Relaxed point defects in WN18 (P-3)

Each is one defect in a periodic cell, named by the atoms that it adds and removes. Nearby atoms may have rearranged, and its site needn't be the most stable one. Unless it was free, the lattice is the bulk crystal's, which may come from another functional.

Mo in place of one W atom (MoN108W5), loosely relaxed in r2SCAN+rVV10:
114
Lattice="9.2773 0 -7.2616 -4.6387 8.0344 -7.2616 4.6387 8.0344 7.2616" pbc="T T T"
N 5.527 9.688 -8.554
N 8.062 4.341 -8.47
N 5.638 6.429 -8.542
N -0.256 6.913 -8.473
N 2.756 7.974 -8.534
N 6.119 12.826 -8.479
N 4.604 4.318 -8.376
N 5.152 5.398 -8.435
N 2.099 8.906 -8.427
N 6.662 9.791 -8.441
N 1.432 9.917 -8.368
N 7.87 9.864 -8.374
Mo 9.289 5.348 -7.235
W 0.006 5.353 -7.234
W 4.643 13.389 -7.238
N 7.852 6.147 -6.157
N -1.431 6.15 -6.153
N 1.409 6.205 -6.156
N 4.674 11.751 -6.152
N 6.049 14.24 -6.158
N 8.762 2.632 -6.091
N 5.863 3.689 -6.059
N 9.317 3.706 -6.145
N 2.617 6.28 -6.088
N -2.098 7.16 -6.094
N 7.194 7.161 -6.106
N 9.539 9.152 -6.051
N 4.126 10.671 -6.09
N 1.225 11.716 -6.054
N 7.257 14.313 -6.089
N 8.267 1.602 -5.986
N 3.16 3.245 -6.048
N 3.752 6.383 -5.973
N -2.755 8.092 -5.986
N 6.543 8.101 -6.004
N 0.256 9.151 -6.046
N 3.641 9.64 -5.978
N 7.799 11.275 -6.049
N 8.392 14.416 -5.974
N 5.457 0.93 -4.993
N 2.715 2.857 -4.992
N 5.752 4.268 -5.003
N 0.812 8.96 -4.988
N 10.097 8.962 -4.995
N -1.924 10.886 -4.993
N 7.354 10.884 -4.995
N 1.113 12.297 -4.999
N 10.39 12.299 -4.998
N 5.981 0.684 -3.999
N 2.243 2.529 -3.996
N 5.704 4.843 -4.008
N 1.332 8.715 -3.992
N 10.62 8.717 -4
N -2.398 10.555 -3.999
N 6.882 10.552 -4
N 1.065 12.873 -4.005
N 10.342 12.874 -4.003
N -1.057 3.191 -3.263
N 8.213 3.191 -3.259
N 2.383 5.537 -3.26
N 11.679 5.515 -3.265
N -1.362 7.341 -3.252
N 7.937 7.346 -3.267
N 3.578 11.231 -3.257
N 7.036 13.547 -3.266
N 3.299 15.383 -3.261
N -1.102 3.766 -2.266
N 8.166 3.767 -2.265
N 1.925 5.188 -2.263
N 11.206 5.184 -2.271
N -0.818 7.099 -2.266
N 8.46 7.103 -2.272
N 3.529 11.806 -2.262
N 6.564 13.216 -2.27
N 3.822 15.139 -2.267
N 0.887 1.648 -1.29
N 5.642 6.426 -1.283
N 2.762 7.979 -1.272
N 12.031 7.975 -1.276
N 5.526 9.687 -1.289
N 1.001 14.466 -1.284
N 2.022 1.751 -1.174
N 8.054 4.347 -1.209
N 1.496 4.781 -1.208
N 5.156 5.395 -1.174
N -0.236 6.912 -1.223
N 9.019 6.914 -1.216
N 2.105 8.911 -1.167
N 11.374 8.908 -1.169
N 6.661 9.79 -1.174
N 3.416 12.384 -1.206
N 6.12 12.825 -1.216
N 0.516 13.435 -1.174
N 3.229 1.825 -1.106
N 4.609 4.315 -1.113
N 1.438 9.922 -1.11
N 7.868 9.863 -1.107
N 10.708 9.918 -1.11
N -0.032 12.355 -1.113
W 4.635 2.674 -0.027
W 0.001 10.712 -0.03
W 9.273 10.713 -0.028
N 7.847 6.15 1.106
N 1.421 6.201 1.11
N 4.674 11.75 1.112
N 3.162 3.243 1.215
N 2.628 6.277 1.174
N 7.182 7.161 1.165
N 9.536 9.156 1.214
N 4.126 10.671 1.172
N 1.225 11.72 1.208
N 3.765 6.381 1.286
N 6.527 8.095 1.272
N 3.641 9.639 1.282

Mo in place of one W atom (MoN108W5, charge -1, atomic moments summing to 0.9 μB), loosely relaxed in r2SCAN+rVV10:
114
Lattice="9.2773 0 -7.2616 -4.6387 8.0344 -7.2616 4.6387 8.0344 7.2616" pbc="T T T"
N 5.533 9.683 -8.559
N 8.043 4.303 -8.462
N 5.628 6.439 -8.549
N -0.258 6.917 -8.473
N 2.747 7.971 -8.525
N 6.126 12.831 -8.483
N 4.608 4.321 -8.377
N 5.151 5.404 -8.439
N 2.09 8.904 -8.423
N 6.667 9.789 -8.439
N 1.424 9.914 -8.372
N 7.874 9.868 -8.367
Mo 9.287 5.345 -7.234
W 0.01 5.355 -7.229
W 4.644 13.388 -7.247
N 6.052 14.244 -6.156
N 8.749 2.625 -6.094
N 3.155 3.247 -6.051
N 5.856 3.692 -6.058
N 9.3 3.699 -6.108
N -1.427 6.154 -6.145
N 1.414 6.204 -6.149
N 7.853 6.187 -6.132
N 2.621 6.281 -6.076
N -2.096 7.161 -6.087
N 7.188 7.192 -6.104
N 0.253 9.149 -6.052
N 4.133 10.67 -6.091
N 1.225 11.715 -6.052
N 4.681 11.749 -6.148
N 7.259 14.318 -6.089
N 8.245 1.594 -6.006
N 3.755 6.386 -5.956
N -2.754 8.093 -5.981
N 6.538 8.139 -6.005
N 9.547 9.161 -6.047
N 3.644 9.639 -5.982
N 7.806 11.275 -6.047
N 8.395 14.419 -5.972
N 5.451 0.927 -4.988
N 2.716 2.852 -4.995
N 5.765 4.276 -5.004
N 0.812 8.965 -4.995
N 10.097 8.957 -4.99
N -1.934 10.893 -4.991
N 7.358 10.892 -4.991
N 1.122 12.296 -4.996
N 10.383 12.3 -5.007
N 5.97 0.673 -3.994
N 2.249 2.518 -3.999
N 5.735 4.853 -4.01
N 1.335 8.726 -3.999
N 10.611 8.703 -3.994
N -2.418 10.576 -3.997
N 6.884 10.571 -3.994
N 1.084 12.871 -4.001
N 10.328 12.873 -4.012
N -1.077 3.196 -3.279
N 8.193 3.163 -3.25
N 2.385 5.521 -3.283
N 11.707 5.517 -3.26
N -1.359 7.347 -3.268
N 7.927 7.359 -3.265
N 3.579 11.231 -3.256
N 7.037 13.549 -3.266
N 3.294 15.384 -3.26
N 8.157 3.749 -2.261
N -1.118 3.761 -2.272
N 1.935 5.179 -2.276
N 11.222 5.188 -2.271
N -0.818 7.105 -2.276
N 8.452 7.111 -2.272
N 3.531 11.803 -2.259
N 6.567 13.218 -2.27
N 3.82 15.139 -2.266
N 0.882 1.637 -1.303
N 5.634 6.425 -1.285
N 2.763 7.979 -1.277
N 12.029 7.976 -1.282
N 5.527 9.689 -1.288
N 1.005 14.456 -1.274
N 2.014 1.75 -1.18
N 8.054 4.337 -1.209
N 1.531 4.791 -1.208
N 5.152 5.392 -1.174
N -0.253 6.93 -1.225
N 9.013 6.917 -1.217
N 2.102 8.908 -1.17
N 11.37 8.906 -1.172
N 6.662 9.794 -1.173
N 3.417 12.376 -1.2
N 6.127 12.826 -1.214
N 0.517 13.424 -1.169
N 3.222 1.831 -1.105
N 4.611 4.31 -1.112
N 1.432 9.917 -1.111
N 7.87 9.867 -1.109
N 10.699 9.912 -1.11
N -0.032 12.346 -1.117
W 4.629 2.678 -0.024
W 0.004 10.704 -0.029
W 9.275 10.721 -0.026
N 7.847 6.15 1.112
N 4.675 11.752 1.122
N 3.164 3.236 1.219
N 1.436 6.189 1.154
N 2.64 6.273 1.177
N 7.183 7.161 1.164
N 9.533 9.161 1.219
N 4.127 10.673 1.182
N 1.226 11.724 1.197
N 3.784 6.371 1.277
N 6.531 8.098 1.267
N 3.639 9.642 1.291

Mo in place of one W atom (MoN108W5, charge +2), loosely relaxed in r2SCAN+rVV10:
114
Lattice="9.2773 0 -7.2616 -4.6387 8.0344 -7.2616 4.6387 8.0344 7.2616" pbc="T T T"
N 5.364 6.43 -8.975
N 2.745 7.945 -8.946
N 4.994 5.368 -8.757
N 4.559 4.25 -8.588
N 2.12 8.825 -8.57
N 5.376 9.651 -8.531
N -0.402 6.895 -8.406
N 6.511 9.786 -8.445
N 7.718 9.895 -8.401
N 6.022 12.794 -8.411
N 1.506 9.804 -8.209
W 9.077 10.74 -7.255
W -0.112 5.371 -7.115
N 3.644 6.515 -6.564
N 2.522 6.4 -6.371
N 5.951 3.745 -6.319
N 8.962 1.928 -6.236
N 6.806 6.991 -6.232
N 3.24 3.439 -6.141
N 1.335 6.306 -6.118
N 6.379 8.003 -6.078
N 9.405 9.116 -6.12
N -0.33 9.275 -6.134
N 0.856 11.681 -6.058
N 4.497 11.728 -6.113
N 5.893 14.199 -6.098
N -1.482 6.146 -5.978
N 3.921 10.668 -6.008
N 7.616 11.183 -5.986
N 7.097 14.247 -5.975
N 8.063 1.347 -5.941
N 3.409 9.654 -5.85
N 8.226 14.326 -5.797
N 9.452 5.057 -5.736
N -2.248 7.012 -5.628
N 5.873 4.273 -5.235
N -2.985 7.8 -5.238
N 9.97 8.786 -5.107
N 2.791 3.306 -5.034
N 0.12 9.046 -5.026
N 7.136 10.767 -4.956
N 5.211 1.069 -4.947
N 0.789 12.113 -4.927
N 10.534 12.107 -4.915
N 8.906 5.169 -4.776
N -2.515 10.82 -4.569
N 5.855 4.801 -4.21
N 10.491 8.402 -4.153
N 2.295 3.247 -3.991
N 0.516 8.757 -3.99
N 6.633 10.419 -3.984
N 5.553 0.86 -3.869
N 10.79 12.547 -3.88
N 0.799 12.577 -3.876
N 3.625 6.435 -3.748
N 11.499 5.364 -3.267
N 3.207 14.997 -3.267
N 8.104 2.995 -3.163
N 7.753 7.449 -3.159
N 3.457 11.336 -3.175
N 6.832 13.348 -3.236
N 3.07 5.967 -2.864
N -0.998 2.859 -2.806
N -1.324 6.995 -2.498
N 8.069 3.647 -2.213
N 11.065 5.085 -2.237
N 8.31 7.14 -2.201
N 3.41 11.858 -2.152
N 6.393 13.111 -2.2
N 3.713 14.937 -2.238
N 1.23 1.059 -2.057
N -0.359 3.435 -2.047
N 2.528 5.449 -1.914
N 2.255 1.442 -1.721
N -0.565 6.807 -1.663
N 2.783 8.374 -1.627
N 3.379 1.81 -1.45
N 2.016 9.189 -1.371
N 4.891 4.248 -1.315
N 11.937 7.87 -1.331
N 11.272 8.8 -1.257
N 0.335 4.013 -1.241
N 7.967 4.316 -1.213
N 5.284 5.384 -1.164
N 8.915 6.877 -1.187
N 5.403 9.747 -1.165
N 10.6 9.809 -1.239
N 1.238 10.085 -1.167
N 5.618 6.48 -1.097
N 6.543 9.823 -1.098
N 7.752 9.867 -1.079
N 3.303 12.374 -1.06
N 5.99 12.822 -1.097
N -0.258 12.446 -0.972
N 0.379 13.477 -0.973
N 0.953 14.467 -1.003
N 0.269 6.699 -0.772
Mo 1.512 5.256 -0.391
W 4.621 2.635 -0.246
W 9.246 10.717 -0.167
W 9.15 5.33 0.054
N 2.64 3.601 0.517
N 2.543 6.38 0.767
N 7.696 6.129 1.124
N 7.159 7.208 1.243
N 9.491 9.25 1.171
N 1.072 11.686 1.235
N 3.494 9.683 1.311
N 4.023 10.699 1.267
N 4.598 11.764 1.251
N 6.619 8.207 1.41
N 3.335 6.709 1.627
N 2.358 3.193 1.652
N 4.067 7.049 2.439

Ru in place of one W atom (N108RuW5, charge -4), loosely relaxed in r2SCAN+rVV10:
114
Lattice="9.2773 0 -7.2616 -4.6387 8.0344 -7.2616 4.6387 8.0344 7.2616" pbc="T T T"
N 5.578 6.494 -8.603
N 5.54 9.674 -8.563
N -0.245 6.913 -8.462
N 2.728 7.961 -8.51
N 6.138 12.841 -8.508
N 4.611 4.359 -8.36
N 7.937 4.414 -8.442
N 5.123 5.453 -8.449
N 2.065 8.896 -8.429
N 6.676 9.773 -8.44
N 7.88 9.847 -8.374
N 1.389 9.896 -8.405
W 4.642 2.715 -7.292
W 4.651 13.38 -7.266
W 0.016 5.343 -7.196
N 4.69 11.737 -6.158
N 6.049 14.248 -6.163
N 8.252 1.716 -6.134
N 8.832 2.724 -6.132
N 3.123 3.247 -6.06
N 9.477 3.736 -6.062
N 7.775 6.039 -6.077
N -1.415 6.147 -6.119
N 1.425 6.197 -6.125
N 7.21 7.098 -6.128
N 6.61 8.094 -6.105
N 0.251 9.121 -6.068
N 4.144 10.659 -6.105
N 7.788 11.293 -6.066
N 1.246 11.709 -6.095
N 7.253 14.338 -6.098
N 5.832 3.689 -6.026
N 2.629 6.28 -6.04
N -2.084 7.152 -6.042
N 9.542 9.187 -6.013
N 3.651 9.628 -5.998
N 8.389 14.451 -5.973
N 3.764 6.391 -5.907
N -2.74 8.085 -5.915
N 5.461 0.925 -5.021
N 2.727 2.835 -4.995
N 5.748 4.245 -4.96
N 0.809 8.99 -5.004
N 7.35 10.901 -5.011
N 1.131 12.284 -5.039
N 10.367 12.293 -5.003
N 10.063 8.977 -4.946
N -1.9 10.905 -4.948
N 5.999 0.676 -4.033
N 2.294 2.476 -3.99
N 1.338 8.806 -3.998
N 6.876 10.576 -4.013
N 10.279 12.84 -3.994
N 1.085 12.86 -4.042
N 5.72 4.795 -3.949
N 10.548 8.721 -3.934
N -2.36 10.6 -3.938
N 8.216 3.156 -3.277
N 11.697 5.547 -3.29
N 7.89 7.346 -3.275
N 3.591 11.24 -3.259
N 7.004 13.541 -3.271
N 3.329 15.363 -3.264
N -0.996 3.282 -3.228
N 2.319 5.523 -3.248
N -1.32 7.255 -3.249
N 8.175 3.735 -2.282
N 11.221 5.206 -2.298
N 8.425 7.102 -2.285
N 3.539 11.805 -2.254
N 6.553 13.207 -2.264
N 3.844 15.125 -2.26
N -1.116 3.853 -2.222
N 1.882 5.143 -2.239
N -0.755 7.083 -2.247
N 0.858 1.504 -1.382
N 2.851 8.012 -1.361
N 5.655 6.398 -1.274
N 11.998 7.979 -1.284
N 5.525 9.691 -1.256
N 1.045 14.437 -1.251
N 1.977 1.684 -1.201
N 8.065 4.314 -1.226
N 1.504 4.67 -1.198
N 5.145 5.376 -1.177
N 8.996 6.911 -1.236
N -0.148 7.009 -1.21
N 2.163 8.913 -1.193
N 11.357 8.923 -1.173
N 6.665 9.8 -1.166
N 3.421 12.365 -1.192
N 6.139 12.814 -1.2
N 0.536 13.41 -1.168
N 3.176 1.827 -1.093
N 4.578 4.309 -1.133
N 1.456 9.893 -1.098
N 7.87 9.88 -1.131
N 10.704 9.939 -1.125
N -0.025 12.34 -1.14
W 4.589 2.672 -0.037
Ru 0.015 5.379 0.005
W 0.015 10.69 -0.03
N 7.855 6.14 1.109
N 2.553 6.313 1.129
N 4.679 11.734 1.146
N 3.177 3.227 1.249
N 3.716 6.333 1.158
N 1.353 6.356 1.174
N 7.178 7.14 1.163
N 9.527 9.15 1.195
N 4.118 10.665 1.226
N 1.24 11.752 1.188
N 6.515 8.071 1.275
N 3.616 9.64 1.351

Ru in place of one W atom (N108RuW5, charge -2), loosely relaxed in r2SCAN+rVV10:
114
Lattice="9.2773 0 -7.2616 -4.6387 8.0344 -7.2616 4.6387 8.0344 7.2616" pbc="T T T"
N 5.039 6.69 -9.459
N 7.903 6.565 -9.055
N 4.956 5.673 -8.936
N 6.217 12.853 -8.571
N 4.821 4.569 -8.464
N -0.255 6.938 -8.438
N 2.642 8.028 -8.433
N 5.632 9.489 -8.381
N 6.77 9.6 -8.377
N 7.978 9.696 -8.423
N 1.964 8.947 -8.323
N 1.285 9.945 -8.271
N 8.601 3.667 -7.998
N 7.581 6.449 -7.898
W 4.897 2.962 -7.416
W 0.146 5.338 -7.284
W 4.796 13.442 -7.278
Ru 8.253 5.174 -6.486
N 6.312 4.033 -6.232
N 1.541 6.197 -6.186
N 7.962 11.287 -6.218
N 6.251 14.267 -6.231
N 7.457 14.288 -6.151
N 3.515 3.55 -6.061
N -1.258 5.993 -6.094
N 2.735 6.367 -6.085
N 9.635 9.119 -6.12
N 4.176 10.795 -6.088
N 4.848 11.805 -6.141
N 9.87 6.269 -6.023
N 0.133 9.139 -5.964
N 3.569 9.828 -5.989
N 0.966 11.752 -5.996
N 8.597 14.325 -6.022
N 3.855 6.554 -5.91
N -1.95 6.955 -5.846
N 8.556 1.487 -5.739
N 6.447 8.493 -5.661
N -2.609 7.849 -5.557
N 8.731 2.602 -5.459
N 6.89 7.445 -5.452
N 5.548 1.083 -5.069
N 3.042 3.004 -5.09
N 8.908 3.752 -5.128
N 7.325 6.367 -5.12
N 7.6 11.106 -5.08
N 10.541 12.099 -5.146
N 0.864 12.593 -5.134
N 5.999 4.098 -5.043
N 0.774 8.911 -4.967
N 10.136 8.905 -5.043
N -2.067 10.831 -4.892
N 2.566 2.53 -4.154
N 10.446 12.567 -4.098
N 5.897 0.684 -4.047
N 1.366 8.631 -4.022
N 10.599 8.629 -4.028
N 7.195 10.975 -4.011
N 5.699 4.175 -3.944
N -2.428 10.548 -3.838
N -0.457 3.684 -3.646
N 11.633 5.569 -3.408
N 3.332 11.465 -3.405
N 7.014 13.851 -3.391
N 2.307 5.439 -3.304
N 3.324 15.396 -3.242
N -1.163 6.767 -2.919
N 7.842 7.878 -2.924
N 8.129 2.68 -2.764
N 1.743 5.902 -2.467
N 11.234 5.221 -2.388
N 3.47 11.928 -2.358
N 6.611 13.443 -2.395
N 3.842 15.154 -2.243
N 8.463 7.41 -2.078
N 8.172 3.516 -1.977
N 0.874 1.272 -1.599
N 3.226 8.174 -1.6
N 5.755 9.92 -1.499
N 2.402 8.944 -1.39
N 1.955 1.518 -1.308
N 5.626 6.237 -1.261
N 12.078 8.066 -1.275
N 6.875 10.059 -1.285
N 10.884 10.099 -1.265
N 0.096 12.224 -1.301
N 6.247 12.979 -1.34
N 8.144 4.407 -1.157
N 5.027 5.266 -1.151
N 9.164 6.989 -1.188
N 11.492 9.052 -1.245
N 1.556 9.794 -1.233
N 8.07 10.151 -1.151
N 3.532 12.373 -1.239
N 0.627 13.312 -1.246
N 1.117 14.349 -1.239
N 3.12 1.728 -1.064
N 4.371 4.25 -1.082
N 0.343 4.18 -0.612
W 0.13 10.585 -0.171
W 4.43 2.64 0.048
N 2.867 6.139 0.61
N 1.737 6.142 0.877
N 4.393 10.572 0.944
N 4.966 11.639 0.914
N 1.42 11.639 1.009
N 8.003 6.2 1.131
N 7.385 7.24 1.097
N 6.776 8.213 1.114
N 9.819 9.459 1.094
N 3.876 9.555 1.062
N 2.902 3.12 1.252
N 5.475 5.356 2.958
N 3.66 10.746 3.749

Ru in place of one W atom (N108RuW5), loosely relaxed in r2SCAN+rVV10:
114
Lattice="9.2773 0 -7.2616 -4.6387 8.0344 -7.2616 4.6387 8.0344 7.2616" pbc="T T T"
N 5.605 6.53 -8.661
N 2.773 7.952 -8.602
N 5.14 5.498 -8.486
N -0.262 6.897 -8.548
N 2.082 8.854 -8.454
N 5.515 9.652 -8.543
N 6.081 12.801 -8.532
N 4.601 4.419 -8.358
N 1.383 9.836 -8.355
N 6.649 9.767 -8.439
N 7.857 9.861 -8.383
N 8.445 6.699 -8.034
W 4.65 2.786 -7.275
W -0.059 10.616 -7.293
W 9.235 10.746 -7.309
Ru 9.256 5.659 -6.642
N 1.421 6.183 -6.263
N 8.641 1.743 -6.165
N -1.39 6.07 -6.212
N 2.628 6.279 -6.215
N 4.616 11.71 -6.219
N 5.991 14.19 -6.205
N 7.197 14.294 -6.159
N 3.762 6.401 -6.09
N 4.048 10.642 -6.145
N 7.764 11.342 -6.09
N 1.137 11.646 -6.057
N 8.331 14.429 -6.06
N 8.785 2.876 -6.029
N 3.163 3.289 -6.012
N 5.864 3.782 -6.049
N -2.053 7.057 -5.99
N 0.192 9.086 -6.018
N 9.496 9.236 -6.029
N 3.546 9.62 -6.021
N 6.492 8.291 -5.932
N 8.776 4.06 -5.703
N 7.239 7.436 -5.734
N -2.705 7.963 -5.727
N 7.962 6.522 -5.382
N 5.528 0.93 -5.069
N 2.722 2.814 -4.993
N 5.832 4.317 -4.965
N -2 10.859 -4.997
N 7.286 11.003 -5.032
N 1.065 12.25 -5.012
N 10.372 12.347 -5.026
N 0.737 8.96 -4.945
N 9.89 9.092 -4.895
N 6.087 0.62 -4.112
N 2.262 2.408 -4.019
N -2.454 10.575 -3.978
N 6.781 10.726 -4.037
N 1.056 12.852 -4.032
N 10.339 12.909 -4.022
N 5.874 4.848 -3.948
N 1.247 8.786 -3.93
N 10.265 8.876 -3.831
N -0.695 3.652 -3.457
N 2.933 5.32 -3.481
N 3.353 15.366 -3.366
N 1.999 5.885 -3.271
N 3.523 11.15 -3.327
N 7.142 13.63 -3.304
N 8.114 2.891 -3.154
N 11.795 5.538 -3.22
N -0.926 6.741 -3.137
N 7.544 7.713 -2.926
N 3.849 15.122 -2.359
N 11.246 5.186 -2.274
N 3.503 11.75 -2.348
N 6.625 13.262 -2.346
N 8.094 3.592 -2.244
N 8.22 7.28 -2.106
N -0.793 6.646 -2
N 0.899 1.325 -1.409
N 8.005 4.318 -1.28
N 5.453 6.369 -1.266
N 11.934 8.03 -1.285
N 5.557 9.702 -1.323
N 3.419 12.363 -1.309
N 6.126 12.827 -1.334
N 1.075 14.441 -1.275
N 2.014 1.518 -1.225
N 5.029 5.31 -1.173
N 8.973 6.891 -1.241
N 2.605 7.899 -1.223
N 11.344 9.003 -1.163
N 6.683 9.865 -1.182
N -0.045 12.372 -1.156
N 0.542 13.431 -1.192
N 3.206 1.693 -1.098
N 4.54 4.202 -1.129
N 2.003 8.871 -1.139
N 1.399 9.919 -1.1
N 7.883 9.991 -1.099
N 10.746 10.056 -1.096
N 0.616 4.222 -0.994
N 1.586 4.739 -0.705
W 4.653 13.352 -0.084
W 9.227 5.318 -0.049
N 4.135 10.622 1.05
N 4.719 11.679 0.969
N 7.777 6.084 1.057
N 7.157 7.124 1.104
N 3.06 3.162 1.182
N 3.786 6.278 1.244
N 6.54 8.086 1.199
N 9.556 9.223 1.181
N 3.614 9.611 1.204
N 1.195 11.783 1.17
N 2.645 6.345 1.287
N 1.446 6.532 1.49
N 3.456 10.703 3.979

Ru in place of one W atom (N108RuW5, charge +2), loosely relaxed in r2SCAN+rVV10:
114
Lattice="9.2773 0 -7.2616 -4.6387 8.0344 -7.2616 4.6387 8.0344 7.2616" pbc="T T T"
N 6.671 10.764 -11.308
N 4.705 6.377 -9.777
N 4.669 5.407 -9.168
N 7.516 6.738 -9.065
N 4.622 4.35 -8.584
N 2.7 8.072 -8.572
N 6.246 12.856 -8.556
N 5.676 9.623 -8.455
N -0.251 7.043 -8.384
N 2.083 9.022 -8.412
N 6.806 9.811 -8.422
N 8.009 9.967 -8.446
N 8.399 4.214 -8.315
N 1.46 10.055 -8.303
N 7.05 6.479 -7.966
W 0.097 5.506 -7.156
W 4.915 13.462 -7.185
Ru 7.852 5.276 -6.611
N 6.178 3.995 -6.291
N 9.489 6.326 -6.324
N 3.388 3.422 -6.175
N 1.56 6.354 -6.154
N 9.644 9.184 -6.166
N 6.389 14.268 -6.211
N 2.769 6.427 -6.147
N 3.909 6.529 -6.083
N 7.979 11.371 -6.123
N 4.918 11.819 -6.105
N -1.296 6.246 -5.994
N 0.282 9.328 -5.957
N 4.253 10.807 -6.031
N 1.294 11.899 -6.001
N 7.575 14.302 -5.987
N 3.656 9.836 -5.919
N -1.984 7.232 -5.842
N 8.375 1.566 -5.684
N 8.586 2.692 -5.709
N 8.903 3.879 -5.658
N 8.688 14.358 -5.715
N -2.65 8.144 -5.645
N 6.502 8.662 -5.551
N 6.793 7.559 -5.439
N 6.932 6.353 -5.295
N 5.509 1.053 -5.077
N 2.957 2.987 -5.122
N 5.822 4.061 -5.102
N 10.23 8.963 -5.128
N -2.004 11.083 -4.975
N 7.696 11.091 -4.984
N 0.765 9.028 -4.891
N 1.271 12.418 -4.906
N 5.894 0.703 -4.052
N 2.516 2.626 -4.127
N 10.768 8.685 -4.149
N 5.494 4.127 -4.013
N 1.2 8.665 -3.89
N 7.361 10.836 -3.912
N 11.057 12.392 -3.897
N 1.314 12.928 -3.879
N 11.624 5.659 -3.375
N 6.573 13.644 -3.428
N 2.27 5.54 -3.336
N 3.737 11.354 -3.155
N 3.284 15.545 -3.154
N 8.116 7.594 -3.093
N 8.134 3.143 -3.002
N -1.412 7.049 -2.855
N 1.54 5.675 -2.51
N 11.247 5.269 -2.361
N 6.358 13.336 -2.343
N 3.66 11.922 -2.159
N 3.819 15.285 -2.171
N 8.195 3.804 -2.061
N 8.683 7.268 -2.146
N -0.641 3.754 -2.04
N 5.649 9.726 -1.462
N 5.694 6.541 -1.376
N 2.959 8.097 -1.398
N 2.274 9.006 -1.277
N 6.776 9.826 -1.3
N 10.839 10.034 -1.279
N 5.194 5.527 -1.189
N 12.198 8.108 -1.16
N 11.533 9.037 -1.191
N 7.982 9.875 -1.175
N 1.575 9.995 -1.207
N 6.194 12.994 -1.192
N 4.647 4.454 -1.054
N 8.179 4.48 -1.061
N 9.293 7.016 -1.137
N 0.15 12.476 -1.117
N 3.519 12.495 -1.101
N 0.662 13.574 -1.094
N 1.119 14.623 -1.118
N 3.288 1.959 -0.969
N 2.084 1.871 -0.89
N 0.944 1.752 -0.848
W 9.369 10.818 -0.241
W 0.164 10.793 -0.125
W 4.724 2.848 0.056
N 2.487 5.811 0.522
N 1.363 6.012 0.677
N 7.483 7.272 1.145
N 6.817 8.206 1.143
N 9.756 9.391 1.081
N 3.809 9.76 1.084
N 4.304 10.794 1.111
N 1.43 11.7 1.141
N 8.167 6.273 1.2
N 4.851 11.877 1.173
N 3.222 3.441 1.306
N 1.565 12.034 2.29
N 4.71 7.668 3.25
N 4.66 8.678 3.708

Ru in place of one W atom (N108RuW5, charge -1, atomic moments summing to 0.9 μB), loosely relaxed in r2SCAN+rVV10:
114
Lattice="9.2773 0 -7.2616 -4.6387 8.0344 -7.2616 4.6387 8.0344 7.2616" pbc="T T T"
N 5.675 6.523 -8.642
N 2.757 7.959 -8.575
N 5.505 9.647 -8.561
N 5.201 5.495 -8.474
N -0.252 6.889 -8.546
N 6.078 12.812 -8.538
N 4.653 4.418 -8.355
N 2.06 8.859 -8.441
N 1.357 9.84 -8.362
N 6.635 9.778 -8.443
N 7.838 9.888 -8.373
N 8.602 6.929 -8.122
W 4.708 2.783 -7.279
W -0.095 10.622 -7.278
W 9.232 10.727 -7.29
Ru 9.146 5.609 -6.725
N 1.433 6.168 -6.26
N -1.371 6.056 -6.212
N 2.64 6.264 -6.209
N 4.055 10.654 -6.155
N 4.628 11.72 -6.214
N 5.991 14.208 -6.21
N 7.198 14.301 -6.165
N 8.626 1.744 -6.089
N 3.774 6.386 -6.082
N 7.764 11.362 -6.079
N 1.121 11.653 -6.053
N 8.333 14.425 -6.069
N 3.201 3.291 -6.024
N 5.912 3.775 -6.041
N -2.028 7.042 -5.964
N 6.433 8.352 -5.958
N 0.204 9.076 -6.02
N 9.468 9.234 -6.002
N 3.547 9.633 -6.046
N 8.847 2.861 -5.864
N 7.114 7.429 -5.82
N -2.67 7.947 -5.675
N 7.751 6.433 -5.551
N 9.013 4.007 -5.508
N 5.54 0.922 -5.059
N 2.75 2.815 -5.009
N 0.785 8.973 -4.963
N -2.007 10.858 -4.963
N 7.3 11.019 -5.016
N 1.06 12.264 -5.013
N 10.361 12.341 -5.028
N 5.858 4.277 -4.942
N 9.887 9.069 -4.882
N 6.078 0.602 -4.095
N 2.279 2.408 -4.041
N 1.332 8.824 -3.963
N 6.809 10.737 -4.016
N 1.068 12.87 -4.034
N 10.3 12.91 -4.03
N 5.872 4.782 -3.912
N -2.454 10.607 -3.934
N 10.281 8.843 -3.827
N -0.73 3.703 -3.517
N 2.902 5.323 -3.445
N 3.35 15.371 -3.355
N 3.543 11.127 -3.32
N 7.149 13.645 -3.298
N 11.809 5.566 -3.211
N 1.958 5.875 -3.247
N -0.952 6.959 -3.209
N 8.069 2.84 -3.103
N 7.584 7.657 -3.008
N 3.852 15.12 -2.351
N 11.253 5.206 -2.272
N 3.516 11.733 -2.343
N 6.636 13.269 -2.341
N 8.072 3.566 -2.213
N 8.24 7.255 -2.155
N -0.762 6.886 -2.068
N 0.866 1.333 -1.421
N 8.006 4.324 -1.271
N 5.466 6.353 -1.256
N 8.967 6.902 -1.254
N 2.641 7.898 -1.257
N 11.987 8.025 -1.277
N 5.61 9.69 -1.333
N 3.424 12.355 -1.31
N 6.14 12.825 -1.331
N 1.087 14.431 -1.256
N 1.979 1.523 -1.23
N 5.018 5.304 -1.161
N 11.399 8.999 -1.154
N 6.737 9.852 -1.193
N 0.554 13.42 -1.176
N 3.172 1.693 -1.092
N 4.505 4.208 -1.117
N 2.012 8.849 -1.147
N 1.384 9.883 -1.086
N 7.937 9.978 -1.11
N 10.798 10.05 -1.089
N -0.033 12.362 -1.148
N 0.385 4.188 -0.987
N 1.4 4.66 -0.73
W 9.232 5.329 -0.058
W 4.657 13.342 -0.083
N 4.155 10.609 1.031
N 4.743 11.665 0.953
N 7.782 6.094 1.054
N 7.159 7.131 1.102
N 3.044 3.127 1.204
N 3.678 6.229 1.203
N 6.539 8.091 1.199
N 9.585 9.222 1.183
N 3.627 9.602 1.184
N 1.213 11.767 1.177
N 2.53 6.304 1.278
N 1.345 6.49 1.479
N 3.433 10.75 3.934
